Relaxed point defects in HgSn3SbP (P21/m)

Each is one defect in a periodic cell, named by the atoms that it adds and removes. Nearby atoms may have rearranged, and its site needn't be the most stable one. Unless it was free, the lattice is the bulk crystal's, which may come from another functional.

One interstitial He atom (HeHg12P12Sb12Sn36), relaxed in r2SCAN with the lattice free:
73
Lattice="4.716 0 11.2918 7.3272 12.1866 -0.0507 -7.3272 12.1866 0.0507" pbc="T T T"
Sn 5.263 9.14 0.134
Sn -1.997 5.06 0.223
Sn -2.003 9.14 0.217
Sn -1.997 13.22 0.223
Sn 5.305 13.219 0.188
Sn -2.022 17.247 0.239
P 4.174 7.108 1.433
P 4.174 11.172 1.433
P -3.141 7.098 1.464
P -3.141 11.182 1.464
P -3.146 15.225 1.513
P 4.181 15.242 1.462
Hg 0.588 21.327 1.765
Hg 0.533 1.068 2.077
Hg 0.534 5.098 2.135
Hg 0.537 9.14 2.113
Hg 0.534 13.182 2.135
Hg 0.533 17.212 2.077
Sn 2.515 19.223 3.535
Sn 2.506 3.06 3.627
Sn 2.521 7.123 3.611
Sn -4.812 11.243 3.586
Sn 2.521 11.157 3.611
Sn 5.94 11.226 3.565
Sn 2.506 15.219 3.627
Sn 5.932 15.261 3.626
Sn -1.387 19.24 3.616
Sn -1.41 7.13 3.669
Sn -1.41 11.15 3.669
Sn -1.395 15.206 3.677
He 0.626 21.327 4.523
Sb 4.229 5.082 5.025
Sb -3.201 9.14 5.048
Sb 4.271 9.14 4.99
Sb 4.229 13.197 5.025
Sb 4.192 17.269 5.043
Sb -3.135 13.198 5.094
Sb 7.829 15.237 6.24
Sb 0.497 7.105 6.266
Sb 0.497 11.175 6.266
Sb 7.782 11.268 6.291
Sb 0.502 15.23 6.29
Sb 0.454 19.199 6.342
Sn 6.088 9.14 7.625
Sn 6.071 5.027 7.702
Sn 2.205 5.084 7.692
Sn -1.231 9.14 7.652
Sn 2.211 9.14 7.655
Sn -1.224 13.204 7.704
Sn 2.205 13.196 7.692
Sn 9.52 13.226 7.706
Sn 6.071 13.253 7.702
Sn 6.103 17.262 7.653
Sn 2.139 21.327 7.67
Sn 2.193 17.24 7.756
Hg 4.155 3.016 9.247
Hg 4.167 7.115 9.197
Hg 4.167 11.165 9.197
Hg 4.155 15.264 9.247
Hg 4.162 19.326 9.163
Hg 4.162 23.327 9.163
P 0.553 9.14 9.814
P 7.809 9.14 9.814
P 7.827 13.216 9.846
P 7.872 17.246 9.801
P 0.545 13.221 9.852
P 0.5 17.251 9.897
Sn 6.746 19.295 11.018
Sn 6.692 7.107 11.095
Sn -0.581 11.172 11.069
Sn 6.692 11.173 11.095
Sn 6.718 15.255 11.107
Sn -0.609 15.212 11.157
